Relaxed structures: P63mc PbI2(0001) [4H polytype] on P41212 TeO2(110)

6 cells of PbI2(0001) on 2 of TeO2(110), with [1-100] along [001]; the film is strained by −1.5% and −4.0% in the plane and +2.8% along its normal. The learned potential PET-MAD placed the film on the substrate, for up to three pairs of terminations. DFT then relaxed up to 6 Å on each side of the interface, with the rest of the substrate held and the rest of the film rigid, and the same atoms of each slab alone.

The interface (48 I, 96 O, 24 Pb and 48 Te atoms), relaxed in r2SCAN+rVV10:
216
Lattice="0 7.6001 0 -13.5083 0 0 0 0 64" pbc="T T F"
O -8.707 0.999 7.345
O -1.953 0.999 7.345
Te -13.436 0.448 7.808
Te -6.682 0.448 7.808
Te -10.224 1.982 7.812
Te -3.47 1.982 7.812
O -11.292 0.449 8.077
O -4.538 0.449 8.077
O -13.38 1.951 8.921
O -6.626 1.951 8.921
O -7.097 6.646 8.946
O -0.343 6.646 8.946
O -9.777 2.397 9.624
O -3.023 2.397 9.624
O -10.597 5.323 9.686
O -3.843 5.323 9.686
O -8.072 4.394 10.431
O -1.318 4.394 10.431
O -12.178 3.455 10.774
O -5.424 3.455 10.774
Te -10.144 4.003 10.85
Te -3.39 4.003 10.85
Te -6.894 5.776 10.942
Te -0.14 5.776 10.942
Te -13.394 2.041 11.048
Te -6.64 2.041 11.048
Te -10.146 7.571 11.138
Te -3.392 7.571 11.138
O -12.237 0.549 11.216
O -5.483 0.549 11.216
O -8.149 7.1 11.499
O -1.395 7.1 11.499
O -10.64 6.176 12.347
O -3.886 6.176 12.347
O -9.803 1.386 12.363
O -3.049 1.386 12.363
O -7.152 5.154 12.982
O -0.398 5.154 12.982
O -13.082 2.323 13.122
O -6.328 2.323 13.122
O -8.795 3.311 13.988
O -2.041 3.311 13.988
O -11.467 4.289 13.988
O -4.713 4.289 13.988
Te -6.754 3.8 14.241
Te 0 3.8 14.241
Te -9.977 1.9 14.396
Te -3.223 1.9 14.396
Te -10.286 5.7 14.396
Te -3.531 5.7 14.396
Te -6.754 0 14.55
Te 0 0 14.55
O -8.795 0.489 14.803
O -2.041 0.489 14.803
O -11.467 7.111 14.803
O -4.713 7.111 14.803
O -13.101 1.411 15.731
O -6.347 1.411 15.731
O -7.161 6.189 15.731
O -0.407 6.189 15.731
O -9.724 2.389 16.437
O -2.97 2.389 16.437
O -10.539 5.211 16.437
O -3.784 5.211 16.437
O -12.172 3.311 17.365
O -5.418 3.311 17.365
O -8.09 4.289 17.365
O -1.336 4.289 17.365
Te -10.131 3.8 17.618
Te -3.377 3.8 17.618
Te -13.354 1.9 17.773
Te -6.6 1.9 17.773
Te -6.909 5.7 17.773
Te -0.154 5.7 17.773
Te -10.131 0 17.927
Te -3.377 0 17.927
O -12.172 0.489 18.18
O -5.418 0.489 18.18
O -8.09 7.111 18.18
O -1.336 7.111 18.18
O -9.724 1.411 19.108
O -2.97 1.411 19.108
O -10.539 6.189 19.108
O -3.784 6.189 19.108
O -13.101 2.389 19.814
O -6.347 2.389 19.814
O -7.161 5.211 19.814
O -0.407 5.211 19.814
O -8.795 3.311 20.742
O -2.041 3.311 20.742
O -11.467 4.289 20.742
O -4.713 4.289 20.742
Te -6.754 3.8 20.995
Te 0 3.8 20.995
Te -9.977 1.9 21.15
Te -3.223 1.9 21.15
Te -10.286 5.7 21.15
Te -3.531 5.7 21.15
Te -6.754 0 21.304
Te 0 0 21.304
O -8.795 0.489 21.557
O -2.041 0.489 21.557
O -11.467 7.111 21.557
O -4.713 7.111 21.557
O -7.175 6.13 22.419
O -0.429 6.126 22.416
O -13.113 1.349 22.566
O -6.371 1.362 22.557
O -9.646 2.372 23.213
O -2.872 2.382 23.202
O -10.483 5.171 23.184
O -3.704 5.186 23.178
O -5.36 3.303 24.029
O -12.131 3.292 24.128
O -1.279 4.348 24.325
O -8.034 4.361 24.324
Te -10.122 3.775 24.403
Te -3.364 3.78 24.391
Te -6.875 5.842 24.482
Te -0.115 5.827 24.472
Te -13.379 1.946 24.608
Te -6.6 1.978 24.579
Te -10.107 0.2 24.725
Te -3.359 0.205 24.661
O -8.082 7.261 24.742
O -1.336 7.227 24.765
O -12.199 0.58 25.129
O -5.431 0.595 25.081
O -3.729 6.172 25.837
O -9.674 1.477 25.922
O -2.928 1.454 25.892
O -10.418 6.163 25.921
O -13.326 2.76 26.635
O -6.366 2.869 26.58
O -0.096 5.712 26.595
O -6.898 5.756 26.604
O -8.899 4.226 27.509
O -2.224 4.314 27.485
Te -0.109 4.225 27.713
Te -6.778 4.266 27.712
Te -10.051 5.69 27.725
Te -3.257 5.875 27.655
O -11.512 4.599 28.038
O -4.776 4.958 28.197
I -9.81 2.4 30.895
I -5.215 2.346 31.008
I -7.521 6.239 30.972
I -0.834 2.281 31.101
I -12.131 6.226 31.085
I -2.966 6.133 31.234
Pb -7.544 3.607 32.842
Pb -12.024 3.592 32.912
Pb -9.792 7.466 32.914
Pb -5.308 7.429 33.019
Pb -3.046 3.539 33.071
Pb -0.756 7.41 33.168
I -9.765 4.877 34.826
I -7.57 1.105 34.887
I -5.361 4.826 34.907
I -3.099 0.993 35.035
I -11.944 1.092 34.963
I -0.735 4.763 34.969
I -9.79 2.252 38.284
I -5.288 2.252 38.284
I -0.785 2.252 38.284
I -12.042 6.052 38.284
I -7.539 6.052 38.284
I -3.036 6.052 38.284
Pb -12.041 1.009 40.235
Pb -7.538 1.009 40.235
Pb -3.035 1.009 40.235
Pb -9.79 4.809 40.235
Pb -5.287 4.809 40.235
Pb -0.784 4.809 40.235
I -12.041 3.562 42.187
I -7.538 3.562 42.187
I -3.035 3.562 42.187
I -9.789 7.363 42.187
I -5.287 7.363 42.187
I -0.784 7.363 42.187
I -9.79 2.31 45.542
I -5.287 2.31 45.542
I -0.785 2.31 45.542
I -12.041 6.11 45.542
I -7.539 6.11 45.542
I -3.036 6.11 45.542
Pb -12.04 3.55 47.492
Pb -7.537 3.55 47.492
Pb -3.035 3.55 47.492
Pb -9.789 7.35 47.492
Pb -5.286 7.35 47.492
Pb -0.783 7.35 47.492
I -12.04 0.995 49.438
I -7.537 0.995 49.438
I -3.035 0.995 49.438
I -9.789 4.795 49.438
I -5.286 4.795 49.438
I -0.783 4.795 49.438
I -9.797 2.228 52.795
I -5.295 2.228 52.795
I -0.792 2.228 52.795
I -12.049 6.028 52.795
I -7.546 6.028 52.795
I -3.043 6.028 52.795
Pb -12.041 0.989 54.739
Pb -7.539 0.989 54.739
Pb -3.036 0.989 54.739
Pb -9.79 4.789 54.739
Pb -5.287 4.789 54.739
Pb -0.784 4.789 54.739
I -12.042 3.551 56.689
I -7.539 3.551 56.689
I -3.036 3.551 56.689
I -9.79 7.351 56.689
I -5.288 7.351 56.689
I -0.785 7.351 56.689

The strained slab of P63mc PbI2(0001) [4H polytype] alone (48 I and 24 Pb atoms), relaxed in r2SCAN+rVV10:
72
Lattice="0 7.6001 0 -13.5083 0 0 0 0 40.32" pbc="T T F"
I -9.792 2.341 7.335
I -5.287 2.34 7.336
I -0.786 2.339 7.332
I -12.044 6.141 7.334
I -7.541 6.141 7.333
I -3.038 6.14 7.333
Pb -12.045 3.583 9.286
Pb -7.54 3.582 9.287
Pb -3.035 3.582 9.287
Pb -9.792 7.382 9.287
Pb -5.287 7.381 9.287
Pb -0.786 7.382 9.286
I -12.043 1.018 11.232
I -7.539 1.022 11.232
I -3.039 1.018 11.235
I -9.793 4.819 11.231
I -5.29 4.818 11.234
I -0.787 4.82 11.237
I -9.79 2.247 14.583
I -5.288 2.247 14.583
I -0.785 2.247 14.583
I -12.042 6.047 14.583
I -7.539 6.047 14.583
I -3.036 6.047 14.583
Pb -12.041 1.003 16.535
Pb -7.538 1.003 16.535
Pb -3.036 1.003 16.535
Pb -9.79 4.803 16.535
Pb -5.287 4.803 16.535
Pb -0.784 4.803 16.535
I -12.041 3.557 18.487
I -7.538 3.557 18.487
I -3.035 3.557 18.487
I -9.789 7.357 18.487
I -5.287 7.357 18.487
I -0.784 7.357 18.487
I -9.79 2.304 21.842
I -5.288 2.304 21.842
I -0.785 2.304 21.842
I -12.042 6.104 21.842
I -7.539 6.104 21.842
I -3.036 6.104 21.842
Pb -12.04 3.545 23.792
Pb -7.537 3.545 23.792
Pb -3.035 3.545 23.792
Pb -9.789 7.345 23.792
Pb -5.286 7.345 23.792
Pb -0.783 7.345 23.792
I -12.04 0.989 25.738
I -7.538 0.989 25.738
I -3.035 0.989 25.738
I -9.789 4.789 25.738
I -5.286 4.789 25.738
I -0.783 4.789 25.738
I -9.797 2.222 29.095
I -5.295 2.222 29.095
I -0.792 2.222 29.095
I -12.049 6.022 29.095
I -7.546 6.022 29.095
I -3.043 6.022 29.095
Pb -12.041 0.983 31.039
Pb -7.539 0.983 31.039
Pb -3.036 0.983 31.039
Pb -9.79 4.783 31.039
Pb -5.287 4.783 31.039
Pb -0.785 4.783 31.039
I -12.042 3.546 32.989
I -7.539 3.546 32.989
I -3.036 3.546 32.989
I -9.791 7.346 32.989
I -5.288 7.346 32.989
I -0.785 7.346 32.989

The interface (48 I, 96 O, 24 Pb and 48 Te atoms), relaxed in r2SCAN+rVV10:
216
Lattice="0 7.6001 0 -13.5083 0 0 0 0 64" pbc="T T F"
O -8.369 2.938 7.19
O -1.615 2.938 7.19
Te -9.871 2.231 7.886
Te -3.117 2.231 7.886
Te -7.262 7.58 7.995
Te -0.508 7.58 7.995
O -9.163 0.399 8.192
O -2.409 0.399 8.192
O -13.187 1.213 9.113
O -6.433 1.213 9.113
O -7.305 6.059 9.062
O -0.55 6.059 9.062
O -9.71 2.478 9.795
O -2.956 2.478 9.795
O -10.588 5.314 9.899
O -3.834 5.314 9.899
O -12.237 3.252 10.668
O -5.483 3.252 10.668
O -8.152 4.215 10.921
O -1.398 4.215 10.921
Te -10.238 3.938 11.046
Te -3.483 3.938 11.046
Te -6.966 5.653 11.143
Te -0.212 5.653 11.143
Te -13.419 1.886 11.186
Te -6.665 1.886 11.186
Te -10.203 7.555 11.316
Te -3.449 7.555 11.316
O -8.158 7.076 11.544
O -1.403 7.076 11.544
O -12.25 0.441 11.616
O -5.496 0.441 11.616
O -9.763 1.356 12.535
O -3.009 1.356 12.535
O -10.59 6.146 12.533
O -3.836 6.146 12.533
O -13.097 2.395 13.2
O -6.343 2.395 13.2
O -7.132 5.246 13.243
O -0.378 5.246 13.243
O -8.795 3.311 14.157
O -2.041 3.311 14.157
O -11.467 4.289 14.157
O -4.713 4.289 14.157
Te -6.754 3.8 14.41
Te 0 3.8 14.41
Te -9.977 1.9 14.564
Te -3.223 1.9 14.564
Te -10.286 5.7 14.564
Te -3.531 5.7 14.564
Te -6.754 0 14.719
Te 0 0 14.719
O -8.795 0.489 14.972
O -2.041 0.489 14.972
O -11.467 7.111 14.972
O -4.713 7.111 14.972
O -13.101 1.411 15.9
O -6.347 1.411 15.9
O -7.161 6.189 15.9
O -0.407 6.189 15.9
O -9.724 2.389 16.605
O -2.97 2.389 16.605
O -10.539 5.211 16.605
O -3.784 5.211 16.605
O -12.172 3.311 17.534
O -5.418 3.311 17.534
O -8.09 4.289 17.534
O -1.336 4.289 17.534
Te -10.131 3.8 17.787
Te -3.377 3.8 17.787
Te -13.354 1.9 17.941
Te -6.6 1.9 17.941
Te -6.909 5.7 17.941
Te -0.154 5.7 17.941
Te -10.131 0 18.096
Te -3.377 0 18.096
O -12.172 0.489 18.349
O -5.418 0.489 18.349
O -8.09 7.111 18.349
O -1.336 7.111 18.349
O -9.724 1.411 19.277
O -2.97 1.411 19.277
O -10.539 6.189 19.277
O -3.784 6.189 19.277
O -13.101 2.389 19.983
O -6.347 2.389 19.983
O -7.161 5.211 19.983
O -0.407 5.211 19.983
O -8.795 3.311 20.911
O -2.041 3.311 20.911
O -11.467 4.289 20.911
O -4.713 4.289 20.911
Te -6.754 3.8 21.164
Te 0 3.8 21.164
Te -9.977 1.9 21.318
Te -3.223 1.9 21.318
Te -10.286 5.7 21.318
Te -3.531 5.7 21.318
Te -6.754 0 21.473
Te 0 0 21.473
O -8.795 0.489 21.726
O -2.041 0.489 21.726
O -11.467 7.111 21.726
O -4.713 7.111 21.726
O -13.145 1.452 22.636
O -6.379 1.454 22.624
O -7.152 6.214 22.705
O -0.416 6.21 22.693
O -9.695 2.352 23.347
O -10.523 5.162 23.346
O -2.934 2.354 23.36
O -3.765 5.157 23.359
O -8.04 4.251 24.222
O -12.123 3.281 24.34
O -5.377 3.271 24.347
O -1.285 4.257 24.296
Te -10.07 3.768 24.546
Te -3.327 3.762 24.563
Te -6.555 1.84 24.703
Te -13.303 1.86 24.721
Te -6.887 5.682 24.687
Te -0.109 5.691 24.691
Te -3.289 0.13 24.834
Te -10.056 0.15 24.805
O -12.13 0.418 24.926
O -5.38 0.402 24.923
O -8.069 7.03 25.218
O -1.298 7.03 25.238
O -9.72 1.474 26
O -2.977 1.458 26.027
O -10.614 6.273 26.016
O -3.837 6.247 26.05
O -12.941 2.244 26.802
O -6.244 2.221 26.789
O -7.241 4.934 26.774
O -0.262 4.992 26.791
O -11.003 4.172 27.603
O -4.535 4.279 27.742
Te -6.396 3.708 27.866
Te -12.906 3.76 27.858
Te -10.3 5.986 27.881
Te -3.768 6.082 27.958
O -5.203 6.97 28.547
O -11.76 6.65 28.686
I -7.652 1.149 31.152
I -12.188 1.188 31.16
I -3.171 1.199 31.167
I -0.968 4.993 31.223
I -9.854 4.859 31.28
I -5.42 4.922 31.352
Pb -9.934 7.528 33.087
Pb -5.407 7.557 33.12
Pb -0.915 7.562 33.117
Pb -12.206 3.681 33.151
Pb -3.143 3.697 33.228
Pb -7.653 3.641 33.26
I -9.979 2.436 35.112
I -0.882 2.47 35.148
I -12.169 6.301 35.055
I -7.681 6.295 35.059
I -3.159 6.306 35.084
I -5.378 2.452 35.178
I -12.169 1.26 38.452
I -7.667 1.26 38.452
I -3.164 1.26 38.452
I -9.918 5.06 38.452
I -5.415 5.06 38.452
I -0.913 5.06 38.452
Pb -9.918 2.504 40.404
Pb -5.415 2.504 40.404
Pb -0.912 2.504 40.404
Pb -12.169 6.304 40.404
Pb -7.666 6.304 40.404
Pb -3.163 6.304 40.404
I -12.168 3.75 42.355
I -7.666 3.75 42.355
I -3.163 3.75 42.355
I -9.917 7.55 42.355
I -5.414 7.55 42.355
I -0.912 7.55 42.355
I -12.169 1.202 45.711
I -7.667 1.202 45.711
I -3.164 1.202 45.711
I -9.918 5.003 45.711
I -5.415 5.003 45.711
I -0.912 5.003 45.711
Pb -12.168 3.762 47.66
Pb -7.665 3.762 47.66
Pb -3.163 3.762 47.66
Pb -9.917 7.562 47.66
Pb -5.414 7.562 47.66
Pb -0.911 7.562 47.66
I -9.917 2.518 49.607
I -5.414 2.518 49.607
I -0.911 2.518 49.607
I -12.168 6.318 49.607
I -7.665 6.318 49.607
I -3.163 6.318 49.607
I -12.177 1.285 52.964
I -7.674 1.285 52.964
I -3.171 1.285 52.964
I -9.925 5.085 52.964
I -5.423 5.085 52.964
I -0.92 5.085 52.964
Pb -9.918 2.524 54.907
Pb -5.415 2.524 54.907
Pb -0.912 2.524 54.907
Pb -12.169 6.324 54.907
Pb -7.667 6.324 54.907
Pb -3.164 6.324 54.907
I -12.17 3.761 56.857
I -7.667 3.761 56.857
I -3.164 3.761 56.857
I -9.918 7.561 56.857
I -5.415 7.561 56.857
I -0.913 7.561 56.857
